Relaxed structures from a DFT study of N on O's site in amorphous In-Ga-Zn oxide (In:Ga:Zn = 1:3:2)

They can include metastable forms and reference structures, such as a clean host or a free molecule. Learned potentials proposed many of the starting structures, and made any amorphous part.

A periodic cell (Ga36In12NO95Zn24, charge +1), relaxed in r2SCAN:
168
Lattice="12.8426 0 0 0 12.8426 0 0 0 12.8426" pbc="T T T"
In 2.247 3.008 0.214
O 7.123 1.329 0.295
Zn 10.199 7.711 0.337
O 4.053 8.562 0.335
Ga 10.185 12.089 0.273
Ga 5.933 2.767 0.398
O 6.408 9.81 0.409
In 8.869 2.612 0.504
Zn 0.116 5.727 0.489
In 3.525 6.429 0.475
Zn 12.034 2.855 0.657
O 7.248 4.019 0.779
O 0.729 11.976 0.785
O 10.441 3.877 0.893
O 1.589 6.858 1.064
O 2.313 1.087 1.17
Ga 7.257 12.57 1.245
O 0.707 4.038 1.329
In 7.323 6.066 1.349
O 11.406 6.57 1.344
O 9.762 9.342 1.278
In 4.484 10.438 1.287
O 4.398 2.82 1.383
Zn 0.556 8.338 1.389
Zn 7.853 9.439 1.681
O 5.485 12.367 1.816
O 10.806 11.965 1.979
Zn 4.084 0.954 2.064
Ga 10.562 5.168 2.233
Zn 0.762 1.109 2.326
O 4.206 5.713 2.306
O 6.986 7.803 2.377
O 12.628 9.718 2.446
Ga 1.039 11.104 2.421
O 8.932 1.524 2.462
Ga 10.832 10.121 2.495
O 2.679 10.336 2.481
O 11.89 1.906 2.622
O 7.925 11.457 2.611
O 8.841 5.526 2.745
Ga 10.562 0.708 2.946
Zn 5.1 4.053 2.922
Zn 0.745 4.785 3.133
O 5.173 9.837 3.322
O 6.298 2.512 3.396
Zn 6.164 11.443 3.54
O 1.937 2.142 3.564
O 0.876 12.45 3.664
O 11.555 4.732 3.759
Ga 3.302 6.19 3.815
O 1.492 6.461 3.835
O 4.002 0.325 3.948
Ga 8.081 2.25 3.941
Zn 5.9 7.952 3.9
O 10.133 10.057 4.175
N 1.217 3.244 4.274
O 6.346 5.336 4.252
In 3.374 9.802 4.431
Zn 8.938 11.61 4.398
Zn 12.136 2.933 4.501
Ga 8.184 5.261 4.473
O 10.234 0.226 4.649
Ga 2.247 0.45 4.658
O 3.787 4.547 4.658
O 4.008 7.647 4.737
In 5.486 1.34 4.942
O 8.896 3.592 4.884
O 11.84 7.575 4.926
Ga 0.823 7.633 5.111
O 1.448 9.382 5.155
O 7.146 11.537 5.246
Zn 11.032 5.845 5.338
O 7.558 1.38 5.549
Ga 10.891 9.027 5.47
Ga 2.566 3.439 5.567
O 9.136 6.399 5.572
O 6.916 8.423 5.551
Ga 5.446 4.67 5.776
O 2.466 11.709 5.779
O 4.615 10.278 6.137
O 2.379 1.566 6.158
O 4.888 2.894 6.223
Ga 6.437 10.063 6.162
Zn 11.166 0.323 6.359
Ga 0.845 10.805 6.371
O 12.04 2.222 6.522
Ga 8.319 7.724 6.54
O 12.025 9.909 6.609
O 1.532 6.92 6.658
Zn 3.486 7.245 6.683
Zn 8.139 3.032 6.771
O 7.022 4.62 6.85
O 11.972 5.079 6.841
O 9.625 8.968 6.826
O 5.246 0.303 6.863
Ga 3.957 11.845 6.89
O 0.024 12.419 7.034
O 4.564 5.673 7.084
O 1.751 3.873 7.182
In 7.625 12.714 7.177
Ga 1.012 2.064 7.324
O 9.651 12.317 7.278
Ga 11.354 3.573 7.695
Zn 10.276 10.608 7.745
Ga 5.283 1.951 7.817
Ga 0.639 5.715 7.784
O 7.076 10.669 7.772
O 9.563 3.423 8.077
O 7.097 1.77 8.221
O 7.526 7.537 8.215
O 1.27 10.151 8.167
O 3.862 8.282 8.282
Zn 12.591 8.88 8.287
Zn 3.435 4.586 8.394
In 6.377 5.808 8.393
O 3.618 11.548 8.638
O 12.439 7.077 8.794
Ga 2.95 9.819 8.767
O 4.165 2.859 8.921
O 1.109 1.353 8.999
O 1.928 5.52 9.113
In 0.136 12.217 9.137
O 12.271 3.68 9.259
In 7.067 9.279 9.323
O 11.556 10.35 9.276
Ga 9.105 4.077 9.735
O 4.763 5.745 9.726
O 11.531 0.872 9.919
Ga 4.21 7.55 9.971
O 7.504 5.056 10.064
O 8.539 0.068 10.218
O 5.357 0.671 10.175
Zn 7.152 1.496 10.233
Ga 12.834 2.244 10.237
O 10.088 5.546 10.249
Ga 11.643 6.525 10.354
O 8.841 9.926 10.355
O 3.521 9.672 10.494
Ga 4.275 2.097 10.589
O 5.921 8.06 10.606
O 6.355 10.845 10.55
In 4.484 11.636 10.615
Ga 10.614 9.692 10.726
Ga 9.967 1.09 10.766
O 8.89 2.651 10.912
Ga 1.829 5.696 10.892
Zn 8.575 6.419 11.048
O 1.085 11.975 11.012
Ga 7.961 11.408 11.091
O 2.872 7.202 11.204
Zn 5.758 5.043 11.257
O 10.883 7.985 11.279
O 0.084 5.772 11.417
O 2.863 1.565 11.539
O 5.58 3.119 11.455
O 0.324 2.382 12.024
Zn 2.502 9.015 11.985
O 11.147 11.008 11.974
O 2.886 4.715 12.084
Ga 0.148 10.936 12.225
Ga 2.16 0.01 12.442
Ga 5.828 8.269 12.466
O 0.7 9.246 12.454
O 3.607 11.673 12.523
O 10.274 1.037 12.632
O 5.659 6.358 12.736
O 8.365 7.155 12.704
O 8.401 11.727 12.836

A periodic cell (Ga36In12NO95Zn24, charge +1), relaxed in HSE06:
168
Lattice="12.8426 0 0 0 12.8426 0 0 0 12.8426" pbc="T T T"
In 2.225 3.013 0.19
O 7.123 1.335 0.334
Zn 10.212 7.709 0.343
O 4.039 8.562 0.331
Ga 10.161 12.083 0.274
Ga 5.936 2.773 0.407
O 6.39 9.794 0.414
In 8.861 2.605 0.534
Zn 0.126 5.743 0.491
In 3.524 6.43 0.484
Zn 12.032 2.87 0.667
O 7.252 4.023 0.779
O 0.748 11.979 0.786
O 10.427 3.869 0.899
O 2.311 1.107 1.149
O 1.598 6.878 1.058
Ga 7.225 12.547 1.227
O 0.708 4.046 1.324
In 7.34 6.066 1.335
O 11.401 6.551 1.347
O 9.77 9.344 1.281
In 4.472 10.431 1.283
O 4.41 2.821 1.396
Zn 0.58 8.37 1.373
Zn 7.856 9.415 1.663
O 5.464 12.348 1.807
O 10.791 11.969 1.973
Zn 4.077 0.964 2.066
Ga 10.554 5.16 2.236
Zn 0.775 1.104 2.328
O 4.196 5.72 2.312
O 7.002 7.784 2.379
O 12.634 9.735 2.439
Ga 1.051 11.11 2.42
O 8.952 1.556 2.485
Ga 10.84 10.129 2.49
O 2.68 10.326 2.484
O 11.898 1.895 2.617
O 7.916 11.47 2.599
O 8.834 5.513 2.748
Ga 10.563 0.712 2.942
Zn 5.086 4.053 2.931
Zn 0.738 4.783 3.135
O 5.161 9.823 3.311
O 6.296 2.515 3.41
Zn 6.168 11.416 3.527
O 1.922 2.144 3.574
O 0.9 12.451 3.658
O 11.545 4.729 3.762
Ga 3.303 6.187 3.823
O 1.497 6.458 3.842
Ga 8.072 2.253 3.949
Zn 5.909 7.951 3.896
O 4.001 0.346 3.955
O 10.15 10.053 4.168
N 1.22 3.232 4.261
O 6.342 5.332 4.276
In 3.374 9.78 4.423
Zn 8.943 11.603 4.381
Zn 12.139 2.935 4.496
Ga 8.179 5.26 4.471
O 10.245 0.216 4.638
Ga 2.251 0.456 4.667
O 3.781 4.548 4.669
O 4.004 7.644 4.739
In 5.48 1.352 4.943
O 8.872 3.593 4.897
O 11.851 7.576 4.935
Ga 0.831 7.631 5.117
O 1.463 9.377 5.165
O 7.15 11.521 5.236
Zn 11.031 5.851 5.345
O 7.547 1.367 5.54
Ga 10.9 9.027 5.465
Ga 2.547 3.449 5.561
O 9.124 6.396 5.575
O 6.915 8.43 5.551
Ga 5.446 4.668 5.79
O 2.451 11.724 5.799
O 4.608 10.291 6.11
O 2.363 1.582 6.155
O 4.895 2.894 6.222
Ga 6.425 10.063 6.156
Zn 11.159 0.323 6.359
Ga 0.851 10.799 6.391
O 12.043 2.228 6.527
Ga 8.318 7.732 6.533
O 12.034 9.893 6.61
O 1.535 6.911 6.659
Zn 3.488 7.238 6.691
O 5.231 0.306 6.848
Zn 8.142 3.034 6.776
O 9.626 8.968 6.809
O 7.006 4.604 6.881
O 11.971 5.086 6.853
Ga 3.953 11.844 6.884
O 4.569 5.67 7.093
O 12.841 12.393 7.059
In 7.623 12.699 7.143
O 1.752 3.88 7.177
Ga 1.009 2.087 7.328
O 9.637 12.308 7.268
Ga 11.354 3.579 7.696
Zn 10.29 10.606 7.736
Ga 5.288 1.949 7.801
Ga 0.643 5.718 7.791
O 7.055 10.668 7.765
O 9.567 3.428 8.082
O 7.093 1.73 8.205
O 7.513 7.547 8.202
O 1.285 10.141 8.169
O 3.865 8.286 8.285
Zn 12.6 8.885 8.298
Zn 3.444 4.573 8.399
In 6.388 5.812 8.396
O 3.65 11.537 8.633
O 12.453 7.079 8.803
Ga 2.96 9.823 8.768
O 4.188 2.842 8.927
O 1.093 1.356 8.991
O 1.928 5.494 9.12
In 0.118 12.237 9.147
O 12.278 3.672 9.25
In 7.067 9.283 9.313
O 11.555 10.353 9.281
Ga 9.109 4.077 9.739
O 4.782 5.751 9.721
O 11.53 0.877 9.941
Ga 4.219 7.545 9.961
O 7.518 5.07 10.063
O 8.562 0.051 10.228
O 5.37 0.662 10.232
Zn 7.171 1.457 10.2
Ga 12.832 2.247 10.236
O 10.106 5.537 10.245
O 8.842 9.914 10.346
Ga 11.649 6.527 10.355
O 3.52 9.684 10.492
O 6.363 10.841 10.539
Ga 4.29 2.093 10.599
O 5.916 8.076 10.599
In 4.498 11.626 10.614
Ga 10.615 9.695 10.726
Ga 9.965 1.095 10.78
O 8.882 2.643 10.896
Ga 1.833 5.706 10.893
Zn 8.602 6.421 11.043
O 1.065 11.995 11.012
Ga 7.968 11.394 11.079
O 2.883 7.202 11.188
Zn 5.769 5.051 11.257
O 10.879 7.987 11.27
O 0.093 5.793 11.418
O 2.855 1.577 11.525
O 5.552 3.138 11.482
O 0.314 2.404 12.019
Zn 2.496 9.006 11.964
O 11.139 11.01 11.979
O 2.868 4.732 12.104
Ga 0.141 10.958 12.228
Ga 2.171 0.018 12.43
O 0.7 9.272 12.445
Ga 5.801 8.272 12.456
O 3.61 11.677 12.509
O 10.245 1.03 12.641
O 5.657 6.371 12.74
O 8.391 7.13 12.709
O 8.382 11.718 12.827

A periodic cell (Ga36In12NO95Zn24, net moment 1 μB), relaxed in r2SCAN:
168
Lattice="12.8426 0 0 0 12.8426 0 0 0 12.8426" pbc="T T T"
O 8.329 11.783 0.078
In 2.196 3.101 0.178
O 7.077 1.368 0.299
Ga 5.941 2.848 0.331
O 3.998 8.613 0.306
Ga 10.128 12.103 0.286
Zn 10.144 7.737 0.351
O 6.36 9.859 0.426
In 8.858 2.607 0.478
Zn 0.099 5.81 0.512
In 3.481 6.483 0.46
Zn 12.035 2.791 0.711
O 7.283 4.073 0.683
O 0.747 12.056 0.733
O 10.436 3.845 0.896
O 1.562 6.934 1.106
O 2.224 1.278 1.272
O 4.399 2.989 1.275
In 7.29 6.091 1.338
O 11.332 6.554 1.329
O 9.724 9.368 1.304
In 4.449 10.503 1.304
Ga 7.174 12.656 1.344
O 0.679 4.093 1.392
Zn 0.688 8.512 1.405
Zn 7.799 9.511 1.725
O 5.367 12.495 1.894
Zn 4.093 1.164 2.02
O 10.772 11.963 1.979
Ga 10.492 5.16 2.201
O 4.195 5.779 2.277
O 8.905 1.477 2.433
O 6.988 7.825 2.365
O 12.666 9.856 2.43
Ga 1.07 11.27 2.382
Ga 10.848 10.128 2.488
O 2.657 10.384 2.496
O 11.875 1.903 2.616
O 8.786 5.51 2.746
O 7.779 11.476 2.673
Zn 1.007 1.56 2.803
Ga 10.56 0.706 2.927
Zn 5.078 4.055 2.902
Zn 0.616 4.846 3.2
O 6.31 2.488 3.332
O 5.144 9.767 3.295
O 1.133 12.61 3.637
Zn 6.033 11.436 3.698
O 3.533 1.68 3.85
O 11.475 4.754 3.752
Ga 3.293 6.162 3.807
Ga 8.059 2.217 3.92
O 1.477 6.414 3.882
Zn 5.889 7.935 3.892
N 1.115 3.112 4.048
O 6.323 5.307 4.222
O 10.155 10.057 4.171
Zn 8.922 11.593 4.378
Zn 11.994 2.963 4.479
Ga 8.152 5.222 4.482
In 3.389 9.775 4.475
O 10.234 0.206 4.628
O 3.793 4.488 4.554
Ga 2.633 0.126 4.68
O 3.984 7.605 4.748
O 4.469 12.273 4.695
In 5.439 1.305 4.88
O 8.895 3.554 4.862
O 11.818 7.566 4.907
Ga 0.801 7.624 5.116
O 1.411 9.35 5.113
Ga 2.681 3.065 5.164
Zn 10.999 5.854 5.343
O 7.239 11.411 5.326
O 7.532 1.342 5.507
O 6.95 8.313 5.544
Ga 10.876 9.017 5.476
O 9.124 6.336 5.594
Ga 5.402 4.625 5.737
O 2.473 11.486 5.891
O 2.302 1.343 6.04
O 4.909 2.845 6.219
Ga 6.52 9.944 6.215
Zn 11.146 0.303 6.34
O 4.686 10.035 6.254
O 12.028 2.257 6.417
Ga 0.823 10.757 6.414
Ga 8.322 7.648 6.588
O 12.004 9.88 6.632
O 1.492 6.977 6.7
Zn 3.476 7.238 6.679
Zn 8.114 3.019 6.757
O 1.861 3.707 6.823
O 7.003 4.632 6.791
O 11.975 5.108 6.84
O 9.619 8.919 6.837
Ga 4.165 11.752 6.763
O 5.403 0.271 7.014
O 4.51 5.623 7.044
O 12.824 12.402 7.027
Ga 1.053 2.022 7.2
In 7.602 12.693 7.153
O 9.64 12.342 7.308
Ga 11.361 3.574 7.657
Zn 10.194 10.6 7.745
Ga 5.325 1.943 7.835
Ga 0.54 5.85 7.815
O 7.178 10.588 7.811
O 9.563 3.474 8.023
Zn 3.262 4.41 8.086
O 7.152 1.847 8.238
O 1.226 10.175 8.235
O 7.497 7.502 8.251
O 3.774 8.259 8.291
In 6.316 5.766 8.361
Zn 12.539 8.932 8.36
O 3.689 11.547 8.542
Ga 2.96 9.865 8.718
O 1.065 1.421 8.93
O 4.144 2.855 8.884
O 12.404 7.124 8.864
O 1.824 5.308 9.034
In 0.133 12.254 9.117
O 12.158 3.702 9.275
O 11.465 10.368 9.289
In 7.061 9.274 9.383
Ga 9.116 4.083 9.703
O 4.736 5.777 9.712
O 11.525 0.882 9.917
O 7.488 5.037 10.021
Ga 4.192 7.555 9.953
O 5.344 0.717 10.191
Zn 7.156 1.513 10.219
Ga 12.806 2.281 10.208
O 8.517 0.055 10.277
O 10.054 5.571 10.27
Ga 11.603 6.54 10.422
O 3.497 9.746 10.466
O 8.779 9.915 10.5
Ga 4.251 2.142 10.571
O 5.875 8.093 10.629
O 6.304 10.879 10.564
In 4.433 11.692 10.58
Ga 9.959 1.083 10.762
Ga 1.814 5.697 10.8
Ga 10.571 9.719 10.769
O 8.906 2.658 10.887
Zn 8.491 6.395 11.04
O 1.072 12.054 10.984
O 2.791 7.242 11.122
Zn 5.721 5.097 11.234
Ga 7.886 11.424 11.179
O 10.887 8.019 11.325
O 5.574 3.17 11.393
O 0.093 5.796 11.428
O 2.856 1.621 11.576
Zn 2.478 9.068 11.917
O 0.299 2.471 12
O 11.126 11.041 11.996
O 2.852 4.788 12.056
Ga 0.141 11.013 12.188
O 0.695 9.321 12.434
Ga 2.134 0.11 12.518
Ga 5.782 8.317 12.483
O 3.583 11.767 12.532
O 10.269 1.043 12.629
O 5.617 6.399 12.73
O 8.328 7.17 12.681

A periodic cell (Ga36In12NO95Zn24, net moment 1 μB), relaxed in HSE06:
168
Lattice="12.8426 0 0 0 12.8426 0 0 0 12.8426" pbc="T T T"
O 8.306 11.767 0.056
In 2.178 3.104 0.161
O 7.082 1.369 0.342
Ga 5.949 2.849 0.34
O 3.978 8.609 0.3
Ga 10.099 12.096 0.285
Zn 10.159 7.737 0.361
O 6.333 9.844 0.435
In 8.854 2.598 0.516
Zn 0.112 5.819 0.514
In 3.481 6.48 0.472
Zn 12.044 2.817 0.721
O 7.288 4.072 0.692
O 0.764 12.059 0.731
O 10.428 3.834 0.911
O 1.57 6.954 1.094
O 2.223 1.294 1.253
O 4.412 2.988 1.282
In 7.304 6.094 1.327
O 11.333 6.538 1.336
O 9.729 9.371 1.307
In 4.426 10.492 1.3
Ga 7.126 12.615 1.309
O 0.684 4.098 1.395
Zn 0.714 8.543 1.396
Zn 7.795 9.491 1.712
O 5.335 12.473 1.872
Zn 4.085 1.175 2.022
O 10.749 11.968 1.973
Ga 10.487 5.155 2.206
O 4.185 5.783 2.283
O 6.995 7.808 2.369
O 12.666 9.875 2.426
Ga 1.079 11.275 2.378
O 8.939 1.523 2.463
Ga 10.851 10.137 2.484
O 2.648 10.362 2.492
O 11.888 1.893 2.632
O 8.782 5.505 2.747
O 7.761 11.487 2.657
Zn 1.016 1.553 2.797
Ga 10.563 0.708 2.93
Zn 5.066 4.052 2.912
Zn 0.598 4.859 3.209
O 6.304 2.479 3.344
O 5.124 9.764 3.29
O 1.16 12.608 3.628
Zn 6.021 11.428 3.689
O 11.465 4.752 3.761
Ga 3.292 6.161 3.814
O 3.53 1.681 3.857
Ga 8.049 2.222 3.929
O 1.481 6.422 3.882
Zn 5.889 7.941 3.889
N 1.13 3.116 4.056
O 6.321 5.297 4.243
O 10.162 10.049 4.163
Zn 8.919 11.583 4.358
Zn 11.986 2.956 4.463
Ga 8.148 5.225 4.479
In 3.385 9.764 4.474
O 10.248 0.184 4.621
O 3.791 4.49 4.561
Ga 2.64 0.128 4.687
O 4.474 12.289 4.693
O 3.98 7.603 4.75
In 5.436 1.309 4.88
O 8.871 3.558 4.874
O 11.827 7.569 4.925
Ga 0.809 7.624 5.121
O 1.422 9.346 5.124
Ga 2.693 3.06 5.175
O 7.238 11.405 5.315
Zn 10.998 5.862 5.357
O 7.523 1.334 5.502
O 6.958 8.325 5.537
Ga 10.885 9.023 5.474
O 9.113 6.332 5.6
Ga 5.4 4.624 5.749
O 2.477 11.486 5.89
O 2.295 1.34 6.041
O 4.902 2.84 6.212
Ga 6.515 9.947 6.207
O 4.686 10.043 6.234
Zn 11.142 0.295 6.341
O 12.034 2.263 6.416
Ga 0.832 10.755 6.427
Ga 8.323 7.658 6.58
O 12.01 9.881 6.628
O 1.495 6.967 6.698
Zn 3.479 7.229 6.688
Zn 8.117 3.025 6.765
O 1.874 3.692 6.827
O 6.983 4.615 6.819
O 9.624 8.919 6.827
Ga 4.167 11.749 6.759
O 11.981 5.112 6.852
O 5.4 0.268 7.011
O 12.816 12.387 7.045
O 4.513 5.617 7.056
In 7.596 12.686 7.123
Ga 1.054 2.025 7.199
O 9.624 12.336 7.3
Ga 11.367 3.576 7.657
Zn 10.199 10.601 7.746
Ga 5.329 1.942 7.819
Ga 0.542 5.86 7.824
O 7.163 10.586 7.802
O 9.572 3.479 8.026
Zn 3.263 4.394 8.095
O 7.148 1.825 8.223
O 7.483 7.511 8.235
O 1.24 10.167 8.232
O 3.783 8.266 8.292
In 6.327 5.768 8.366
Zn 12.542 8.944 8.362
O 3.71 11.537 8.54
Ga 2.969 9.867 8.718
O 1.049 1.422 8.923
O 4.164 2.837 8.891
O 12.411 7.133 8.868
O 1.823 5.304 9.039
In 0.122 12.273 9.123
O 12.161 3.692 9.27
O 11.464 10.371 9.294
In 7.057 9.275 9.369
Ga 9.126 4.086 9.704
O 4.761 5.782 9.712
O 11.524 0.885 9.938
Ga 4.199 7.547 9.941
O 7.505 5.049 10.02
O 5.356 0.705 10.238
Zn 7.169 1.493 10.191
Ga 12.803 2.282 10.208
O 8.533 0.051 10.279
O 10.074 5.568 10.26
Ga 11.611 6.549 10.421
O 3.489 9.759 10.463
O 8.782 9.912 10.472
Ga 4.267 2.134 10.58
O 5.866 8.111 10.621
O 6.311 10.871 10.552
In 4.446 11.68 10.578
Ga 9.957 1.093 10.774
Ga 1.815 5.704 10.802
Ga 10.57 9.723 10.769
O 8.905 2.658 10.874
Zn 8.524 6.394 11.038
O 1.049 12.07 10.983
O 2.8 7.239 11.102
Zn 5.735 5.099 11.236
Ga 7.894 11.417 11.15
O 10.882 8.024 11.318
O 5.562 3.178 11.414
O 0.099 5.817 11.427
O 2.853 1.632 11.568
Zn 2.465 9.053 11.894
O 0.292 2.488 11.994
O 11.115 11.044 12.002
O 2.835 4.802 12.075
Ga 0.132 11.033 12.191
O 0.692 9.346 12.429
Ga 2.144 0.115 12.508
Ga 5.749 8.322 12.471
O 3.582 11.768 12.517
O 10.235 1.034 12.637
O 5.618 6.412 12.732
O 8.359 7.14 12.691

A periodic cell (Ga36In12NO95Zn24, charge -1), relaxed in r2SCAN:
168
Lattice="12.8426 0 0 0 12.8426 0 0 0 12.8426" pbc="T T T"
O 8.296 11.768 0.057
In 2.166 3.125 0.184
O 4.003 8.613 0.297
Ga 10.097 12.102 0.308
O 7.071 1.359 0.37
Ga 5.947 2.847 0.371
Zn 10.135 7.751 0.357
In 8.867 2.592 0.542
Zn 0.085 5.992 0.531
In 3.487 6.476 0.484
O 6.343 9.866 0.465
Zn 12.03 2.862 0.627
O 7.287 4.077 0.688
O 0.733 12.077 0.741
O 10.409 3.895 0.849
O 1.606 7.029 1.119
O 0.646 4.217 1.23
O 2.222 1.298 1.278
O 4.406 3.002 1.306
O 11.273 6.571 1.349
O 9.707 9.379 1.309
In 4.397 10.488 1.306
Ga 7.09 12.587 1.302
In 7.3 6.09 1.359
Zn 0.984 8.703 1.559
Zn 7.792 9.499 1.747
O 5.295 12.473 1.885
Zn 4.048 1.183 2.045
O 10.675 11.959 2.013
O 11.979 1.726 2.204
Ga 10.501 5.139 2.222
O 4.179 5.768 2.313
O 6.969 7.822 2.399
O 2.525 10.247 2.435
Ga 1.032 11.352 2.412
O 9.001 1.583 2.5
O 12.654 9.923 2.496
Ga 10.836 10.136 2.496
O 7.732 11.496 2.674
Zn 0.954 1.676 2.833
O 8.776 5.484 2.771
Ga 10.667 0.783 2.924
Zn 5.055 4.053 2.945
Zn 0.657 4.758 3.098
O 5.078 9.776 3.301
O 6.336 2.53 3.366
Zn 6.008 11.433 3.715
O 1.173 12.667 3.654
O 11.48 4.769 3.768
Ga 3.25 6.141 3.832
O 1.442 6.415 3.843
O 3.556 1.71 3.89
Zn 5.851 7.899 3.918
Ga 8.09 2.25 3.956
N 1.087 3.141 4.078
O 10.104 10.048 4.17
O 6.295 5.364 4.263
Zn 8.939 11.66 4.342
Ga 8.122 5.249 4.507
In 3.349 9.758 4.491
O 10.321 0.212 4.61
O 3.781 4.494 4.62
Ga 2.639 0.184 4.718
O 4.475 12.297 4.719
O 3.956 7.594 4.766
In 5.453 1.334 4.896
O 8.841 3.597 4.953
O 11.795 7.577 4.952
Zn 12.346 3.402 5.078
Ga 0.78 7.582 5.11
Ga 2.589 3.094 5.168
O 1.403 9.308 5.159
Zn 10.943 5.878 5.302
O 7.257 11.409 5.319
O 7.554 1.322 5.509
Ga 10.848 9.037 5.479
O 9.101 6.376 5.603
O 6.92 8.318 5.564
Ga 5.398 4.645 5.777
O 2.462 11.481 5.872
O 2.392 1.361 6.141
Ga 6.511 9.963 6.214
Zn 11.177 0.314 6.348
O 4.991 2.859 6.261
O 4.676 10.046 6.256
Ga 0.827 10.734 6.439
Ga 8.3 7.673 6.607
O 11.984 9.89 6.636
O 12.045 2.184 6.676
O 11.992 4.933 6.712
O 1.472 6.888 6.678
Zn 3.441 7.215 6.697
Zn 8.082 3.054 6.797
O 7.008 4.694 6.833
Ga 4.159 11.766 6.757
O 1.822 3.727 6.92
O 9.603 8.935 6.856
O 5.417 0.264 7.041
O 4.501 5.63 7.087
O 0.009 12.377 7.069
In 7.615 12.694 7.154
Ga 1.107 1.995 7.288
O 9.656 12.341 7.299
Zn 10.223 10.608 7.749
Ga 11.315 3.537 7.783
Ga 0.557 5.705 7.777
O 7.154 10.602 7.818
Ga 5.331 1.934 7.858
O 9.527 3.497 8.099
Zn 3.284 4.414 8.142
O 1.234 10.077 8.217
O 7.16 1.86 8.252
O 7.497 7.518 8.278
O 3.804 8.245 8.292
Zn 12.53 8.859 8.329
In 6.297 5.799 8.401
O 3.662 11.546 8.536
Ga 2.972 9.846 8.703
O 12.329 7.021 8.757
O 4.154 2.848 8.912
O 1.104 1.398 9.008
O 1.85 5.343 9.058
In 0.097 12.26 9.152
O 12.23 3.795 9.312
O 11.489 10.339 9.294
In 7.042 9.286 9.388
Ga 9.045 4.1 9.77
O 4.726 5.776 9.753
O 11.488 0.954 9.869
Ga 4.19 7.562 9.976
O 7.458 5.082 10.077
O 8.498 0.057 10.232
O 5.342 0.707 10.205
Zn 7.141 1.534 10.236
Ga 12.819 2.306 10.204
O 10.037 5.559 10.31
Ga 11.599 6.52 10.386
O 3.499 9.734 10.456
O 8.778 9.931 10.475
Ga 4.257 2.138 10.6
O 5.88 8.09 10.648
O 6.285 10.875 10.583
In 4.408 11.691 10.581
Ga 9.928 1.092 10.75
Ga 1.817 5.707 10.825
Ga 10.567 9.72 10.771
O 8.851 2.651 10.908
O 1.039 12.048 10.995
Zn 8.505 6.45 11.064
O 2.788 7.255 11.134
Ga 7.881 11.437 11.15
Zn 5.707 5.087 11.276
O 10.854 8.004 11.291
O 5.596 3.15 11.417
O 0.101 5.881 11.433
O 2.865 1.626 11.598
Zn 2.462 9.069 11.909
O 0.321 2.462 11.965
O 2.89 4.791 12.049
O 11.108 11.043 12.004
Ga 0.127 11.012 12.219
Ga 2.117 0.136 12.545
Ga 5.798 8.317 12.505
O 0.71 9.341 12.502
O 3.542 11.751 12.525
O 10.205 1.02 12.596
O 8.284 7.23 12.699
O 5.617 6.399 12.764
